Relaxed surfaces of VCr2C (Cmcm)

Miller indices refer to the conventional cell with roughly a = 2.9 Å, b = 8.4 Å, c = 6.6 Å. A slab's termination, or an adsorbate's site, needn't be the most stable one. Unless it was free, the lattice is the bulk crystal's, which may come from another functional.

A (010) slab (8 C, 16 Cr and 8 V atoms), relaxed in HSE06+D4 with the first 16 atoms held:
32
Lattice="5.766 0 0 0 6.5686 0 0 0 21.9731" pbc="T T F"
V 0 4.926 6.17
V 2.883 4.926 6.17
Cr 1.441 0.444 6.797
Cr 4.324 0.444 6.797
Cr 1.441 2.84 6.797
Cr 4.324 2.84 6.797
C 0 1.642 7.68
C 2.883 1.642 7.68
C 1.441 4.926 7.716
C 4.324 4.926 7.716
Cr 0 3.623 8.46
Cr 2.883 3.623 8.46
Cr 0 6.229 8.46
Cr 2.883 6.229 8.46
V 1.441 1.642 9.33
V 4.324 1.642 9.33
V 1.441 4.926 10.081
V 4.324 4.926 10.081
Cr 0 0.328 10.97
Cr 2.883 0.328 10.97
Cr 0 2.957 10.97
Cr 2.883 2.957 10.97
C 1.441 1.642 11.672
C 4.324 1.642 11.672
C 0 4.926 11.703
C 2.883 4.926 11.703
Cr 1.441 3.726 12.578
Cr 4.324 3.726 12.578
Cr 1.441 6.127 12.578
Cr 4.324 6.127 12.578
V 0 1.642 13.192
V 2.883 1.642 13.192

A (010) slab with H added as an adsorbate (8 C, 16 Cr, 1 H and 8 V atoms), relaxed in HSE06+D4 with the first 16 atoms held:
33
Lattice="5.766 0 0 0 6.5686 0 0 0 21.9731" pbc="T T F"
V 0 4.926 6.17
V 2.883 4.926 6.17
Cr 1.441 0.444 6.797
Cr 4.324 0.444 6.797
Cr 1.441 2.84 6.797
Cr 4.324 2.84 6.797
C 0 1.642 7.68
C 2.883 1.642 7.68
C 1.441 4.926 7.716
C 4.324 4.926 7.716
Cr 0 3.623 8.46
Cr 2.883 3.623 8.46
Cr 0 6.229 8.46
Cr 2.883 6.229 8.46
V 1.441 1.642 9.33
V 4.324 1.642 9.33
V 1.441 4.921 10.098
V 4.324 4.93 10.056
Cr 2.889 0.325 10.985
Cr 5.76 0.325 10.985
Cr 0.004 2.965 10.968
Cr 2.879 2.965 10.968
C 1.441 1.634 11.593
C 4.324 1.653 11.642
C 0.007 4.92 11.694
C 2.876 4.92 11.694
Cr 4.324 3.766 12.575
Cr 1.441 6.067 12.637
Cr 4.324 6.095 12.58
Cr 1.441 3.778 12.661
V 0.02 1.65 13.164
V 2.863 1.65 13.164
H 1.441 2.573 14.028

A (010) slab with OH added as an adsorbate (8 C, 16 Cr, 1 H, 1 O and 8 V atoms), relaxed in HSE06+D4 with the first 16 atoms held:
34
Lattice="5.766 0 0 0 6.5686 0 0 0 21.9731" pbc="T T F"
V 0 4.926 6.17
V 2.883 4.926 6.17
Cr 1.441 0.444 6.797
Cr 4.324 0.444 6.797
Cr 1.441 2.84 6.797
Cr 4.324 2.84 6.797
C 0 1.642 7.68
C 2.883 1.642 7.68
C 1.441 4.926 7.716
C 4.324 4.926 7.716
Cr 0 3.623 8.46
Cr 2.883 3.623 8.46
Cr 0 6.229 8.46
Cr 2.883 6.229 8.46
V 1.441 1.642 9.33
V 4.324 1.642 9.33
V 1.441 4.919 10.084
V 4.324 4.938 10.069
Cr 2.895 0.369 10.997
Cr 5.754 0.369 10.997
Cr 0.034 3.006 10.952
Cr 2.849 3.006 10.952
C 1.441 1.653 11.604
C 4.324 1.72 11.616
C 2.891 4.935 11.699
C 5.758 4.935 11.699
Cr 4.324 3.679 12.564
Cr 1.441 6.086 12.577
Cr 4.324 6.108 12.596
Cr 1.441 3.872 12.68
V 0.011 1.668 13.184
V 2.872 1.668 13.184
O 1.441 2.585 14.263
H 1.441 2.908 15.165

A (010) slab with S added as an adsorbate (8 C, 16 Cr, 1 S and 8 V atoms), relaxed in r2SCAN with the first 16 atoms held:
33
Lattice="5.766 0 0 0 6.5686 0 0 0 21.9731" pbc="T T F"
V 0 4.926 6.17
V 2.883 4.926 6.17
Cr 1.441 0.444 6.797
Cr 4.324 0.444 6.797
Cr 1.441 2.84 6.797
Cr 4.324 2.84 6.797
C 0 1.642 7.68
C 2.883 1.642 7.68
C 1.441 4.926 7.716
C 4.324 4.926 7.716
Cr 0 3.623 8.46
Cr 2.883 3.623 8.46
Cr 0 6.229 8.46
Cr 2.883 6.229 8.46
V 1.441 1.642 9.33
V 4.324 1.642 9.33
V 1.441 4.917 10.125
V 4.324 4.911 10.149
Cr 0.003 0.339 11.02
Cr 2.88 0.339 11.02
Cr 2.898 2.938 11.028
Cr 5.751 2.938 11.028
C 1.441 1.633 11.737
C 4.324 1.63 11.736
C 0.007 4.915 11.779
C 2.876 4.915 11.779
Cr 1.441 3.692 12.637
Cr 1.441 6.099 12.656
Cr 4.324 6.122 12.661
Cr 4.324 3.861 12.765
V 0.004 1.644 13.336
V 2.879 1.644 13.336
S 4.324 2.728 14.774

A (010) slab with S added as an adsorbate (8 C, 16 Cr, 1 S and 8 V atoms), relaxed in r2SCAN with the first 16 atoms held:
33
Lattice="5.766 0 0 0 6.5686 0 0 0 21.9731" pbc="T T F"
V 0 4.926 6.17
V 2.883 4.926 6.17
Cr 1.441 0.444 6.797
Cr 4.324 0.444 6.797
Cr 1.441 2.84 6.797
Cr 4.324 2.84 6.797
C 0 1.642 7.68
C 2.883 1.642 7.68
C 1.441 4.926 7.716
C 4.324 4.926 7.716
Cr 0 3.623 8.46
Cr 2.883 3.623 8.46
Cr 0 6.229 8.46
Cr 2.883 6.229 8.46
V 1.441 1.642 9.33
V 4.324 1.642 9.33
V 4.324 4.926 10.118
V 1.441 4.926 10.176
Cr 0.013 0.329 11.016
Cr 2.87 0.329 11.016
Cr 0.013 2.955 11.016
Cr 2.87 2.955 11.016
C 1.441 1.642 11.718
C 4.324 1.642 11.656
C 0.005 4.926 11.805
C 2.878 4.926 11.805
Cr 4.324 3.707 12.637
Cr 4.324 6.146 12.637
Cr 1.441 3.772 12.757
Cr 1.441 6.081 12.757
V 2.927 1.642 13.286
V 5.722 1.642 13.286
S 1.441 1.642 14.952

A (010) slab with S added as an adsorbate (8 C, 16 Cr, 1 S and 8 V atoms), relaxed in HSE06+D4 with the first 16 atoms held:
33
Lattice="5.766 0 0 0 6.5686 0 0 0 21.9731" pbc="T T F"
V 0 4.926 6.17
V 2.883 4.926 6.17
Cr 1.441 0.444 6.797
Cr 4.324 0.444 6.797
Cr 1.441 2.84 6.797
Cr 4.324 2.84 6.797
C 0 1.642 7.68
C 2.883 1.642 7.68
C 1.441 4.926 7.716
C 4.324 4.926 7.716
Cr 0 3.623 8.46
Cr 2.883 3.623 8.46
Cr 0 6.229 8.46
Cr 2.883 6.229 8.46
V 1.441 1.642 9.33
V 4.324 1.642 9.33
V 1.441 4.907 10.067
V 4.324 4.901 10.094
Cr 0.009 0.318 10.977
Cr 2.874 0.318 10.977
Cr 2.906 2.942 10.968
Cr 5.743 2.942 10.968
C 4.324 1.609 11.616
C 1.441 1.651 11.634
C 0.006 4.907 11.699
C 2.877 4.907 11.699
Cr 1.441 3.683 12.543
Cr 1.441 6.111 12.558
Cr 4.324 6.115 12.566
Cr 4.324 3.888 12.666
V 2.901 1.653 13.209
V 5.748 1.653 13.209
S 4.324 2.692 14.654

A (010) slab (6 C, 12 Cr and 6 V atoms), relaxed in RPBE:
24
Lattice="2.9066 0 0 0 6.6394 0 0 0 26.2784" pbc="T T F"
V 0 4.98 7.424
Cr 1.453 0.457 8.031
Cr 1.453 2.863 8.031
C 0 1.66 8.931
C 1.453 4.98 8.98
Cr 0 3.666 9.74
Cr 0 6.293 9.74
V 1.453 1.66 10.562
V 1.453 4.98 11.47
Cr 0 0.39 12.302
Cr 0 2.93 12.302
C 1.453 1.66 13.077
C 0 4.98 13.202
Cr 1.453 3.71 13.976
Cr 1.453 6.249 13.976
V 0 1.66 14.809
V 0 4.98 15.716
Cr 1.453 0.346 16.539
Cr 1.453 2.973 16.539
C 0 1.66 17.298
C 1.453 4.98 17.347
Cr 0 3.776 18.247
Cr 0 6.183 18.247
V 1.453 1.66 18.854

A (010) slab with H added as an adsorbate (18 C, 36 Cr, 1 H and 18 V atoms), relaxed in RPBE with the first 36 atoms held:
73
Lattice="2.9066 6.6394 0 -8.7198 0 0 0 0 26.2784" pbc="T T F"
V -5.813 4.98 6.174
V -2.907 4.98 6.174
V 0 4.98 6.174
Cr -7.266 0.457 6.781
Cr -4.36 0.457 6.781
Cr -1.453 0.457 6.781
Cr -7.266 2.863 6.781
Cr -4.36 2.863 6.781
Cr -1.453 2.863 6.781
C -5.813 1.66 7.681
C -2.907 1.66 7.681
C 0 1.66 7.681
C -4.36 4.98 7.73
C -1.453 4.98 7.73
C 1.453 4.98 7.73
Cr -5.813 3.666 8.49
Cr -2.907 3.666 8.49
Cr 0 3.666 8.49
Cr -5.813 6.293 8.49
Cr -2.907 6.293 8.49
Cr 0 6.293 8.49
V -7.266 1.66 9.312
V -4.36 1.66 9.312
V -1.453 1.66 9.312
V -4.36 4.98 10.22
V -1.453 4.98 10.22
V 1.453 4.98 10.22
Cr -5.813 0.39 11.052
Cr -2.907 0.39 11.052
Cr 0 0.39 11.052
Cr -5.813 2.93 11.052
Cr -2.907 2.93 11.052
Cr 0 2.93 11.052
C -7.266 1.66 11.827
C -4.36 1.66 11.827
C -1.453 1.66 11.827
C -5.814 4.98 11.952
C -2.906 4.98 11.952
C 0 4.981 11.952
Cr -4.359 3.709 12.724
Cr -1.453 3.709 12.726
Cr 1.453 3.709 12.726
Cr -1.453 6.25 12.727
Cr 1.452 6.25 12.728
Cr -4.359 6.25 12.726
V -5.814 1.663 13.559
V -2.906 1.664 13.558
V 0.001 1.659 13.56
V -5.813 4.976 14.459
V -2.905 4.975 14.457
V -0.001 4.969 14.474
Cr -7.26 0.341 15.284
Cr -4.359 0.342 15.286
Cr -1.46 0.339 15.287
Cr -7.274 2.976 15.29
Cr -4.361 2.972 15.287
Cr -1.445 2.975 15.288
C 0 1.643 15.989
C -5.814 1.658 16.032
C -2.906 1.661 16.032
C -4.36 4.979 16.091
C -1.453 4.975 16.096
C 1.452 4.974 16.092
Cr -5.814 3.78 16.991
Cr -2.904 3.773 16.988
Cr -5.815 6.172 16.993
Cr -2.915 6.183 16.988
Cr 0.007 6.194 17
Cr 0 3.827 17.056
V -7.273 1.679 17.584
V -4.362 1.657 17.589
V -1.445 1.682 17.584
H 0.002 2.669 18.462

A (010) slab with H added as an adsorbate (18 C, 36 Cr, 1 H and 18 V atoms), relaxed in RPBE with the first 36 atoms held:
73
Lattice="2.9066 6.6394 0 -8.7198 0 0 0 0 26.2784" pbc="T T F"
V -5.813 4.98 6.174
V -2.907 4.98 6.174
V 0 4.98 6.174
Cr -7.266 0.457 6.781
Cr -4.36 0.457 6.781
Cr -1.453 0.457 6.781
Cr -7.266 2.863 6.781
Cr -4.36 2.863 6.781
Cr -1.453 2.863 6.781
C -5.813 1.66 7.681
C -2.907 1.66 7.681
C 0 1.66 7.681
C -4.36 4.98 7.73
C -1.453 4.98 7.73
C 1.453 4.98 7.73
Cr -5.813 3.666 8.49
Cr -2.907 3.666 8.49
Cr 0 3.666 8.49
Cr -5.813 6.293 8.49
Cr -2.907 6.293 8.49
Cr 0 6.293 8.49
V -7.266 1.66 9.312
V -4.36 1.66 9.312
V -1.453 1.66 9.312
V -4.36 4.98 10.22
V -1.453 4.98 10.22
V 1.453 4.98 10.22
Cr -5.813 0.39 11.052
Cr -2.907 0.39 11.052
Cr 0 0.39 11.052
Cr -5.813 2.93 11.052
Cr -2.907 2.93 11.052
Cr 0 2.93 11.052
C -7.266 1.66 11.827
C -4.36 1.66 11.827
C -1.453 1.66 11.827
C -5.813 4.981 11.953
C -2.907 4.981 11.953
C 0 4.979 11.951
Cr -4.36 3.71 12.725
Cr -1.452 3.709 12.727
Cr 1.453 3.708 12.727
Cr -1.452 6.249 12.726
Cr 1.453 6.25 12.728
Cr -4.361 6.252 12.728
V -5.81 1.662 13.558
V -2.908 1.661 13.56
V -0.002 1.671 13.561
V -5.815 4.974 14.463
V -2.905 4.974 14.466
V 0.001 4.971 14.467
Cr -7.267 0.349 15.28
Cr -4.359 0.338 15.278
Cr -1.454 0.342 15.283
Cr -7.252 2.977 15.296
Cr -4.359 2.976 15.279
Cr -1.47 2.976 15.299
C -5.809 1.659 16.018
C -2.909 1.651 16.018
C -0.002 1.666 16.019
C -4.361 4.995 16.074
C -1.452 4.975 16.102
C 1.453 4.976 16.103
Cr -5.783 3.831 17.029
Cr -2.936 3.834 17.033
Cr 0 3.752 16.995
Cr -5.817 6.213 16.986
Cr -2.899 6.203 16.994
Cr -0.005 6.181 17.001
V -4.356 1.646 17.569
V -7.275 1.666 17.587
V -1.449 1.66 17.587
H -4.363 3.378 18.245

A (010) slab with OH added as an adsorbate (18 C, 36 Cr, 1 H, 1 O and 18 V atoms), relaxed in RPBE with the first 36 atoms held:
74
Lattice="2.9066 6.6394 0 -8.7198 0 0 0 0 26.2784" pbc="T T F"
V -5.813 4.98 6.174
V -2.907 4.98 6.174
V 0 4.98 6.174
Cr -7.266 0.457 6.781
Cr -4.36 0.457 6.781
Cr -1.453 0.457 6.781
Cr -7.266 2.863 6.781
Cr -4.36 2.863 6.781
Cr -1.453 2.863 6.781
C -5.813 1.66 7.681
C -2.907 1.66 7.681
C 0 1.66 7.681
C -4.36 4.98 7.73
C -1.453 4.98 7.73
C 1.453 4.98 7.73
Cr -5.813 3.666 8.49
Cr -2.907 3.666 8.49
Cr 0 3.666 8.49
Cr -5.813 6.293 8.49
Cr -2.907 6.293 8.49
Cr 0 6.293 8.49
V -7.266 1.66 9.312
V -4.36 1.66 9.312
V -1.453 1.66 9.312
V -4.36 4.98 10.22
V -1.453 4.98 10.22
V 1.453 4.98 10.22
Cr -5.813 0.39 11.052
Cr -2.907 0.39 11.052
Cr 0 0.39 11.052
Cr -5.813 2.93 11.052
Cr -2.907 2.93 11.052
Cr 0 2.93 11.052
C -7.266 1.66 11.827
C -4.36 1.66 11.827
C -1.453 1.66 11.827
C -5.811 4.981 11.952
C -2.907 4.979 11.953
C -0.001 4.98 11.952
Cr -4.359 3.706 12.728
Cr -1.454 3.706 12.728
Cr 1.454 3.71 12.722
Cr -1.456 6.25 12.728
Cr -4.358 6.251 12.728
Cr 1.454 6.252 12.727
V -5.81 1.663 13.556
V -2.906 1.659 13.56
V -0.004 1.661 13.557
V -5.81 4.974 14.452
V -2.908 4.967 14.473
V -0.001 4.972 14.453
Cr -7.266 0.343 15.28
Cr -4.363 0.346 15.289
Cr -1.45 0.342 15.29
Cr -7.267 2.97 15.272
Cr -4.334 2.98 15.302
Cr -1.479 2.976 15.304
C -2.906 1.631 15.994
C -5.81 1.669 16.011
C -0.003 1.654 16.017
C -4.361 4.975 16.099
C -1.46 4.968 16.086
C 1.46 4.978 16.08
Cr -5.832 3.763 16.978
Cr 0.021 3.761 16.97
Cr -0.008 6.131 16.977
Cr -5.815 6.181 16.991
Cr -2.9 6.221 17
Cr -2.908 3.916 17.116
V -7.266 1.655 17.574
V -4.355 1.706 17.602
V -1.459 1.694 17.601
O -2.903 2.614 18.752
H -2.898 2.948 19.663

A (010) slab with S added as an adsorbate (18 C, 36 Cr, 1 S and 18 V atoms), relaxed in RPBE with the first 36 atoms held:
73
Lattice="2.9066 6.6394 0 -8.7198 0 0 0 0 26.2784" pbc="T T F"
V -5.813 4.98 6.174
V -2.907 4.98 6.174
V 0 4.98 6.174
Cr -7.266 0.457 6.781
Cr -4.36 0.457 6.781
Cr -1.453 0.457 6.781
Cr -7.266 2.863 6.781
Cr -4.36 2.863 6.781
Cr -1.453 2.863 6.781
C -5.813 1.66 7.681
C -2.907 1.66 7.681
C 0 1.66 7.681
C -4.36 4.98 7.73
C -1.453 4.98 7.73
C 1.453 4.98 7.73
Cr -5.813 3.666 8.49
Cr -2.907 3.666 8.49
Cr 0 3.666 8.49
Cr -5.813 6.293 8.49
Cr -2.907 6.293 8.49
Cr 0 6.293 8.49
V -7.266 1.66 9.312
V -4.36 1.66 9.312
V -1.453 1.66 9.312
V -4.36 4.98 10.22
V -1.453 4.98 10.22
V 1.453 4.98 10.22
Cr -5.813 0.39 11.052
Cr -2.907 0.39 11.052
Cr 0 0.39 11.052
Cr -5.813 2.93 11.052
Cr -2.907 2.93 11.052
Cr 0 2.93 11.052
C -7.266 1.66 11.827
C -4.36 1.66 11.827
C -1.453 1.66 11.827
C -5.813 4.979 11.954
C -2.908 4.978 11.952
C 0.001 4.978 11.95
Cr -4.361 3.708 12.727
Cr -1.453 3.707 12.728
Cr 1.455 3.709 12.729
Cr -1.453 6.248 12.722
Cr -4.361 6.252 12.727
Cr 1.453 6.251 12.728
V -5.815 1.653 13.553
V -2.903 1.654 13.553
V -0.001 1.66 13.557
V -5.813 4.993 14.474
V -2.908 4.984 14.453
V 0.001 4.98 14.457
Cr -7.289 0.345 15.304
Cr -4.359 0.348 15.279
Cr -1.432 0.345 15.308
Cr -7.263 2.965 15.294
Cr -4.36 2.974 15.278
Cr -1.458 2.969 15.292
C -5.816 1.653 16.027
C -2.905 1.666 16.034
C -0.001 1.674 16.037
C -4.356 4.982 16.092
C -1.458 4.978 16.09
C 1.454 4.984 16.09
Cr -5.813 3.743 16.991
Cr -2.906 3.784 16.985
Cr 0.002 3.786 16.966
Cr -2.892 6.206 16.969
Cr -0.019 6.199 16.965
Cr -5.811 6.051 17.094
V -7.263 1.626 17.646
V -1.457 1.638 17.643
V -4.359 1.675 17.58
S -0.007 0.585 19.129

A (010) slab with S added as an adsorbate (18 C, 36 Cr, 1 S and 18 V atoms), relaxed in RPBE with the first 36 atoms held:
73
Lattice="2.9066 6.6394 0 -8.7198 0 0 0 0 26.2784" pbc="T T F"
V -5.813 4.98 6.174
V -2.907 4.98 6.174
V 0 4.98 6.174
Cr -7.266 0.457 6.781
Cr -4.36 0.457 6.781
Cr -1.453 0.457 6.781
Cr -7.266 2.863 6.781
Cr -4.36 2.863 6.781
Cr -1.453 2.863 6.781
C -5.813 1.66 7.681
C -2.907 1.66 7.681
C 0 1.66 7.681
C -4.36 4.98 7.73
C -1.453 4.98 7.73
C 1.453 4.98 7.73
Cr -5.813 3.666 8.49
Cr -2.907 3.666 8.49
Cr 0 3.666 8.49
Cr -5.813 6.293 8.49
Cr -2.907 6.293 8.49
Cr 0 6.293 8.49
V -7.266 1.66 9.312
V -4.36 1.66 9.312
V -1.453 1.66 9.312
V -4.36 4.98 10.22
V -1.453 4.98 10.22
V 1.453 4.98 10.22
Cr -5.813 0.39 11.052
Cr -2.907 0.39 11.052
Cr 0 0.39 11.052
Cr -5.813 2.93 11.052
Cr -2.907 2.93 11.052
Cr 0 2.93 11.052
C -7.266 1.66 11.827
C -4.36 1.66 11.827
C -1.453 1.66 11.827
C -5.813 4.98 11.951
C -2.905 4.979 11.951
C -0.002 4.98 11.951
Cr -4.36 3.708 12.728
Cr -1.451 3.709 12.73
Cr 1.451 3.711 12.724
Cr -4.358 6.248 12.724
Cr -1.455 6.25 12.73
Cr 1.453 6.251 12.728
V -5.809 1.662 13.553
V -2.907 1.66 13.559
V -0.004 1.657 13.553
V -5.813 4.98 14.45
V -2.906 4.966 14.478
V 0 4.993 14.478
Cr -7.262 0.34 15.273
Cr -4.353 0.342 15.301
Cr -1.464 0.347 15.294
Cr -7.271 2.98 15.273
Cr -4.349 2.973 15.294
Cr -1.46 2.978 15.301
C -5.821 1.665 15.987
C -2.907 1.66 16.029
C 0.008 1.654 15.987
C -4.359 4.974 16.099
C -1.453 4.98 16.104
C 1.453 4.986 16.099
Cr -5.81 3.762 16.968
Cr -0.001 3.755 16.986
Cr -5.816 6.197 16.968
Cr -2.906 6.204 16.986
Cr -2.906 3.835 17.053
Cr -0.001 6.124 17.053
V -7.266 1.66 17.561
V -4.405 1.665 17.613
V -1.408 1.655 17.613
S -2.907 1.66 19.304

A (041) slab (10 C, 20 Cr and 10 V atoms), relaxed in RPBE:
40
Lattice="2.9066 0 0 1.4533 13.9372 0 0 0 24.0098" pbc="T T F"
Cr 1.453 11.818 7.264
C 2.907 0.583 7.913
Cr 1.453 1.868 7.895
Cr 1.453 9.724 8.033
V 2.907 7.522 8.097
V 2.907 4.07 8.165
C 2.907 11.157 8.532
Cr 2.907 13.305 8.532
Cr 1.453 5.764 9.256
C 1.453 8.008 9.61
Cr 2.907 9.488 9.893
V 2.907 1.137 10.001
Cr 1.453 3.305 10.047
V 1.453 11.692 10.056
C 2.907 4.779 10.411
Cr 2.907 6.999 10.714
Cr 2.907 13.382 11.282
C 1.453 1.661 11.608
Cr 2.907 3.106 11.928
V 1.453 5.272 12.042
V 1.453 8.767 11.968
Cr 2.907 10.933 12.082
C 1.453 12.379 12.402
Cr 2.907 0.658 12.728
Cr 2.907 7.04 13.296
C 2.907 9.261 13.598
V 1.453 2.347 13.954
Cr 1.453 10.735 13.962
V 2.907 12.902 14.008
Cr 2.907 4.551 14.117
C 1.453 6.032 14.399
Cr 1.453 8.275 14.754
Cr 2.907 0.734 15.478
C 2.907 2.883 15.477
V 2.907 9.969 15.845
V 2.907 6.517 15.913
Cr 1.453 4.316 15.976
Cr 1.453 12.171 16.115
C 2.907 13.457 16.097
Cr 1.453 2.221 16.745

A (041) slab with H added as an adsorbate (30 C, 60 Cr, 1 H and 30 V atoms), relaxed in RPBE with the first 66 atoms held:
121
Lattice="8.7198 0 0 1.4533 13.9372 0 0 0 24.0098" pbc="T T F"
Cr 1.453 11.818 6.014
Cr 4.36 11.818 6.014
Cr 7.266 11.818 6.014
Cr 1.453 1.868 6.645
Cr 4.36 1.868 6.645
Cr 7.266 1.868 6.645
C 2.907 0.583 6.663
C 5.813 0.583 6.663
C 8.72 0.583 6.663
V 2.907 7.522 6.847
V 5.813 7.522 6.847
V 8.72 7.522 6.847
Cr 1.453 9.724 6.783
Cr 4.36 9.724 6.783
Cr 7.266 9.724 6.783
V 2.907 4.07 6.915
V 5.813 4.07 6.915
V 8.72 4.07 6.915
C 2.907 11.157 7.282
C 5.813 11.157 7.282
C 8.72 11.157 7.282
Cr 2.907 13.305 7.282
Cr 5.813 13.305 7.282
Cr 8.72 13.305 7.282
Cr 1.453 5.764 8.006
Cr 4.36 5.764 8.006
Cr 7.266 5.764 8.006
C 1.453 8.008 8.36
C 4.36 8.008 8.36
C 7.266 8.008 8.36
Cr 2.907 9.488 8.643
Cr 5.813 9.488 8.643
Cr 8.72 9.488 8.643
V 2.907 1.137 8.751
V 5.813 1.137 8.751
V 8.72 1.137 8.751
Cr 1.453 3.305 8.797
Cr 4.36 3.305 8.797
Cr 7.266 3.305 8.797
V 1.453 11.692 8.806
V 4.36 11.692 8.806
V 7.266 11.692 8.806
C 2.907 4.779 9.161
C 5.813 4.779 9.161
C 8.72 4.779 9.161
Cr 2.907 6.999 9.464
Cr 5.813 6.999 9.464
Cr 8.72 6.999 9.464
Cr 2.907 13.382 10.032
Cr 5.813 13.382 10.032
Cr 8.72 13.382 10.032
C 1.453 1.661 10.358
C 4.36 1.661 10.358
C 7.266 1.661 10.358
Cr 2.907 3.106 10.678
Cr 5.813 3.106 10.678
Cr 8.72 3.106 10.678
V 1.453 8.767 10.718
V 4.36 8.767 10.718
V 7.266 8.767 10.718
V 1.453 5.272 10.792
V 4.36 5.272 10.792
V 7.266 5.272 10.792
Cr 2.907 10.933 10.832
Cr 5.813 10.933 10.832
Cr 8.72 10.933 10.832
C 1.453 12.381 11.151
C 4.36 12.381 11.154
C 7.267 12.381 11.154
Cr 2.905 0.657 11.478
Cr 5.815 0.657 11.478
Cr 8.72 0.657 11.477
Cr 2.905 7.038 12.044
Cr 5.813 7.036 12.043
Cr 8.721 7.038 12.044
C 5.813 9.252 12.35
C 2.909 9.259 12.35
C 8.718 9.258 12.35
V 1.452 2.356 12.7
V 4.361 2.354 12.698
V 7.268 2.355 12.701
Cr 1.453 10.734 12.702
Cr 4.363 10.732 12.714
Cr 7.263 10.732 12.714
V 2.903 12.894 12.767
V 5.813 12.904 12.762
V 8.724 12.894 12.767
Cr 2.908 4.554 12.866
Cr 5.813 4.554 12.867
Cr 8.719 4.553 12.866
C 1.453 6.031 13.154
C 4.36 6.033 13.152
C 7.267 6.033 13.152
Cr 1.454 8.271 13.496
Cr 4.356 8.27 13.506
Cr 7.27 8.27 13.507
Cr 2.901 0.749 14.218
Cr 5.82 0.748 14.218
Cr 8.721 0.743 14.22
C 2.907 2.891 14.225
C 5.814 2.89 14.224
C 8.721 2.888 14.228
V 2.909 10.015 14.576
V 5.814 9.99 14.582
V 8.718 10.015 14.576
Cr 1.454 4.329 14.726
Cr 4.361 4.322 14.728
Cr 7.267 4.323 14.728
V 2.906 6.518 14.666
V 5.813 6.518 14.666
V 8.721 6.52 14.666
C 2.902 13.473 14.844
C 5.814 13.487 14.845
C 8.726 13.473 14.844
Cr 1.455 12.18 14.917
Cr 4.359 12.201 14.872
Cr 7.27 12.201 14.872
Cr 1.457 2.237 15.493
Cr 4.361 2.226 15.487
Cr 7.264 2.234 15.493
H 1.454 10.624 15.758

A (041) slab with H added as an adsorbate (30 C, 60 Cr, 1 H and 30 V atoms), relaxed in RPBE with the first 66 atoms held:
121
Lattice="8.7198 0 0 1.4533 13.9372 0 0 0 24.0098" pbc="T T F"
Cr 1.453 11.818 6.014
Cr 4.36 11.818 6.014
Cr 7.266 11.818 6.014
Cr 1.453 1.868 6.645
Cr 4.36 1.868 6.645
Cr 7.266 1.868 6.645
C 2.907 0.583 6.663
C 5.813 0.583 6.663
C 8.72 0.583 6.663
V 2.907 7.522 6.847
V 5.813 7.522 6.847
V 8.72 7.522 6.847
Cr 1.453 9.724 6.783
Cr 4.36 9.724 6.783
Cr 7.266 9.724 6.783
V 2.907 4.07 6.915
V 5.813 4.07 6.915
V 8.72 4.07 6.915
C 2.907 11.157 7.282
C 5.813 11.157 7.282
C 8.72 11.157 7.282
Cr 2.907 13.305 7.282
Cr 5.813 13.305 7.282
Cr 8.72 13.305 7.282
Cr 1.453 5.764 8.006
Cr 4.36 5.764 8.006
Cr 7.266 5.764 8.006
C 1.453 8.008 8.36
C 4.36 8.008 8.36
C 7.266 8.008 8.36
Cr 2.907 9.488 8.643
Cr 5.813 9.488 8.643
Cr 8.72 9.488 8.643
V 2.907 1.137 8.751
V 5.813 1.137 8.751
V 8.72 1.137 8.751
Cr 1.453 3.305 8.797
Cr 4.36 3.305 8.797
Cr 7.266 3.305 8.797
V 1.453 11.692 8.806
V 4.36 11.692 8.806
V 7.266 11.692 8.806
C 2.907 4.779 9.161
C 5.813 4.779 9.161
C 8.72 4.779 9.161
Cr 2.907 6.999 9.464
Cr 5.813 6.999 9.464
Cr 8.72 6.999 9.464
Cr 2.907 13.382 10.032
Cr 5.813 13.382 10.032
Cr 8.72 13.382 10.032
C 1.453 1.661 10.358
C 4.36 1.661 10.358
C 7.266 1.661 10.358
Cr 2.907 3.106 10.678
Cr 5.813 3.106 10.678
Cr 8.72 3.106 10.678
V 1.453 8.767 10.718
V 4.36 8.767 10.718
V 7.266 8.767 10.718
V 1.453 5.272 10.792
V 4.36 5.272 10.792
V 7.266 5.272 10.792
Cr 2.907 10.933 10.832
Cr 5.813 10.933 10.832
Cr 8.72 10.933 10.832
C 1.453 12.379 11.15
C 4.36 12.378 11.151
C 7.266 12.378 11.151
Cr 2.906 0.657 11.477
Cr 5.813 0.657 11.478
Cr 8.721 0.657 11.478
Cr 2.911 7.043 12.043
Cr 5.813 7.043 12.043
Cr 8.715 7.043 12.043
C 2.906 9.257 12.346
C 5.813 9.257 12.346
C 8.72 9.257 12.346
V 4.36 2.345 12.699
V 7.267 2.346 12.699
V 1.453 2.362 12.706
Cr 1.453 10.734 12.708
Cr 4.361 10.731 12.713
Cr 7.265 10.731 12.713
V 2.907 12.9 12.76
V 5.813 12.9 12.758
V 8.72 12.898 12.759
Cr 2.896 4.546 12.875
Cr 8.73 4.546 12.875
Cr 5.813 4.551 12.869
C 1.453 6.027 13.101
C 4.357 6.027 13.134
C 7.269 6.027 13.134
Cr 1.453 8.278 13.504
Cr 4.357 8.272 13.51
Cr 7.269 8.272 13.51
Cr 2.909 0.735 14.22
Cr 5.814 0.734 14.222
Cr 8.717 0.734 14.221
C 2.906 2.885 14.229
C 5.813 2.878 14.221
C 8.72 2.884 14.23
V 2.904 9.979 14.587
V 5.813 9.962 14.597
V 8.722 9.977 14.587
Cr 4.363 4.307 14.726
Cr 7.263 4.308 14.726
V 2.905 6.494 14.655
V 5.813 6.516 14.65
V 8.721 6.494 14.655
Cr 1.453 4.295 14.806
C 2.907 13.462 14.848
C 5.814 13.46 14.845
C 8.718 13.458 14.846
Cr 1.454 12.175 14.868
Cr 4.361 12.176 14.867
Cr 7.265 12.173 14.867
Cr 1.453 2.184 15.491
Cr 4.362 2.209 15.489
Cr 7.264 2.209 15.49
H 1.453 5.809 15.788
